Relaxed structures from a DFT study of one In atom on free-standing graphene with a divacancy whose 4 rim atoms each carry one H

They can include metastable forms and reference structures, such as a clean host or a free molecule. Learned potentials proposed many of the starting structures, and made any amorphous part.

A slab (C70H4In, net moment 1 μB), relaxed in r2SCAN+rVV10:
75
Lattice="14.7285 0 0 -7.3642 12.7552 0 0 0 14" pbc="T T F"
H 13.718 0.127 5.653
H -6.734 11.937 5.67
C 6.748 10.216 5.889
C 5.488 10.943 5.884
C 5.468 12.345 5.94
C 7.971 10.901 5.955
C 5.514 8.112 6.128
C 4.282 8.823 6.127
C 6.743 8.81 6.067
C 4.273 10.236 6.061
C 11.673 0.335 6.238
C 7.982 8.124 6.194
C 3.059 10.966 6.184
C 6.759 6.005 6.3
C 5.526 6.708 6.254
C 7.987 6.711 6.282
C 3.06 8.131 6.252
C 1.835 8.848 6.298
C 9.206 8.844 6.282
C -5.532 10.269 6.256
C 1.833 10.264 6.277
C 3.07 12.386 6.268
C 9.214 0.342 6.374
C 9.226 1.759 6.409
C 7.998 2.469 6.428
C 7.993 3.885 6.412
C 6.766 4.592 6.388
C 9.224 4.59 6.418
C 4.299 6.011 6.353
C 9.217 6.008 6.371
C 3.071 6.72 6.352
C 10.437 6.724 6.402
C -4.297 8.142 6.385
C 0.609 8.147 6.388
C -1.846 8.153 6.434
C -3.076 8.861 6.422
C -0.618 8.857 6.416
C -0.622 10.275 6.424
C 0.609 10.977 6.37
C 0.618 12.392 6.399
C 6.759 0.349 6.462
C 11.693 1.749 6.476
C 6.767 1.766 6.468
C 5.543 2.479 6.526
C 10.464 2.459 6.456
C 5.539 3.891 6.463
C 10.451 3.884 6.473
C 4.309 4.603 6.471
C 11.672 4.604 6.498
C -3.063 6.019 6.458
C -0.61 6.031 6.522
C 1.846 6.024 6.47
C -1.839 6.735 6.468
C 0.615 6.734 6.461
C -3.088 10.283 6.473
C -4.317 10.993 6.496
C -1.847 10.985 6.486
C -1.834 12.401 6.51
C 4.311 0.361 6.622
C 4.315 1.778 6.644
C -1.828 3.905 6.608
C 3.088 3.911 6.611
C -0.603 4.617 6.635
C 1.858 4.621 6.609
C 3.098 2.503 6.742
C 12.914 2.486 6.705
C 0.633 3.926 6.736
C -4.289 12.419 6.724
C 1.941 0.419 7.038
C 1.891 1.806 6.976
C -0.593 1.881 7.023
C 0.632 2.532 6.971
H 14.131 0.84 7.285
H -6.323 12.652 7.303
In 6.4 11.077 8.347

A slab (C70H4In, net moment 1 μB), relaxed in r2SCAN+rVV10:
75
Lattice="14.7285 0 0 -7.3642 12.7552 0 0 0 14" pbc="T T F"
H -6.734 11.905 5.044
H 13.677 0.123 5.053
C 7.973 10.873 5.346
C 6.743 10.225 5.41
C 5.481 10.954 5.412
C 5.429 12.343 5.353
C 11.658 0.33 5.706
C 6.737 8.828 5.651
C 4.275 10.25 5.652
C -5.545 10.261 5.699
C 5.511 8.127 5.763
C 7.969 8.132 5.76
C 4.281 8.837 5.763
C 9.194 8.842 5.801
C 3.056 10.969 5.762
C 3.059 12.384 5.805
C 9.202 0.343 5.919
C 9.211 1.759 5.943
C 6.749 6.011 5.914
C 9.202 6.011 5.944
C 5.518 6.72 5.89
C 7.975 6.715 5.872
C -4.306 8.141 5.916
C 3.059 8.14 5.89
C -3.084 8.858 5.938
C 1.829 8.852 5.913
C 1.826 10.265 5.871
C 0.603 10.976 5.942
C 6.749 0.349 6.019
C 6.755 1.764 6.038
C 11.68 1.753 5.959
C 7.986 2.469 5.99
C 10.451 2.462 5.97
C 7.981 3.888 5.989
C 10.438 3.884 6.02
C 6.754 4.597 5.991
C 9.208 4.593 5.986
C -3.074 6.021 6.02
C 4.293 6.02 5.988
C -1.851 6.734 6.037
C 3.065 6.729 5.988
C 10.427 6.726 5.959
C 0.602 8.149 5.989
C -1.857 8.151 5.987
C -0.625 8.857 5.986
C -3.095 10.283 5.963
C -0.629 10.272 5.982
C -4.324 10.993 5.951
C -1.857 10.982 6.014
C 0.609 12.394 5.958
C 5.529 2.478 6.108
C 5.527 3.893 6.065
C 4.301 4.607 6.083
C 11.659 4.601 6.056
C -0.621 6.029 6.109
C 1.837 6.029 6.083
C 0.606 6.734 6.065
C -1.847 12.398 6.052
C 4.298 0.351 6.165
C 4.304 1.774 6.208
C 12.888 2.475 6.228
C -1.847 3.899 6.17
C 3.077 3.91 6.192
C -0.617 4.616 6.211
C 1.845 4.621 6.193
C -4.303 12.4 6.221
C 3.087 2.5 6.294
C 0.62 3.925 6.296
C 1.904 0.387 6.534
C -0.619 1.844 6.54
C 1.869 1.79 6.469
C 0.613 2.515 6.472
H 14.102 0.784 6.709
H -6.376 12.605 6.697
In 1.018 1.709 8.956

A slab (C70H4In, net moment 1 μB), relaxed in r2SCAN+rVV10:
75
Lattice="14.7285 0 0 -7.3642 12.7552 0 0 0 14" pbc="T T F"
In 0.973 1.679 5.662
H 13.687 0.099 6.696
H -6.766 11.91 6.704
C 6.733 10.219 7.025
C 5.474 10.945 7.024
C 7.959 10.87 6.969
C 5.424 12.332 6.965
C 11.655 0.333 7.283
C 6.733 8.825 7.263
C 4.267 10.249 7.262
C -5.548 10.266 7.288
C 5.508 8.13 7.394
C 7.969 8.134 7.364
C 4.277 8.84 7.394
C 9.194 8.846 7.389
C 3.051 10.974 7.363
C 3.055 12.39 7.387
C 9.2 0.35 7.501
C 9.213 1.767 7.526
C 11.683 1.758 7.514
C 10.454 2.468 7.539
C 6.751 6.018 7.546
C 9.205 6.017 7.538
C 5.519 6.727 7.537
C 7.976 6.72 7.482
C 10.428 6.732 7.547
C -4.306 8.148 7.502
C 3.057 8.149 7.537
C -3.086 8.867 7.528
C 1.827 8.861 7.546
C -3.099 10.293 7.544
C 1.822 10.273 7.482
C -4.328 11.002 7.519
C 0.599 10.986 7.54
C 0.607 12.403 7.548
C 6.747 0.359 7.611
C 6.757 1.774 7.642
C 7.988 2.477 7.588
C 7.984 3.895 7.595
C 10.441 3.89 7.59
C 6.757 4.604 7.622
C 9.212 4.599 7.576
C 11.662 4.609 7.627
C -3.072 6.028 7.608
C -1.851 6.744 7.64
C -1.858 8.161 7.589
C 0.6 8.159 7.622
C -0.628 8.867 7.596
C -0.632 10.282 7.578
C -1.861 10.993 7.594
C -1.848 12.41 7.632
C 4.296 0.365 7.738
C 5.533 2.488 7.735
C -1.841 3.908 7.732
C 5.531 3.904 7.715
C -0.621 6.041 7.732
C 4.295 6.031 7.659
C 0.606 6.747 7.713
C 3.067 6.741 7.659
C 4.307 1.785 7.826
C 12.897 2.483 7.754
C -0.617 4.628 7.822
C 4.306 4.62 7.762
C 1.839 6.044 7.76
C -4.308 12.416 7.761
C 0.623 3.942 7.948
C 3.084 3.929 7.889
C 1.852 4.64 7.888
C 3.093 2.516 7.951
C 1.896 0.406 8.057
C -0.605 1.85 8.052
C 1.878 1.808 8.124
C 0.618 2.535 8.121
H 14.1 0.812 8.33
H -6.356 12.622 8.338
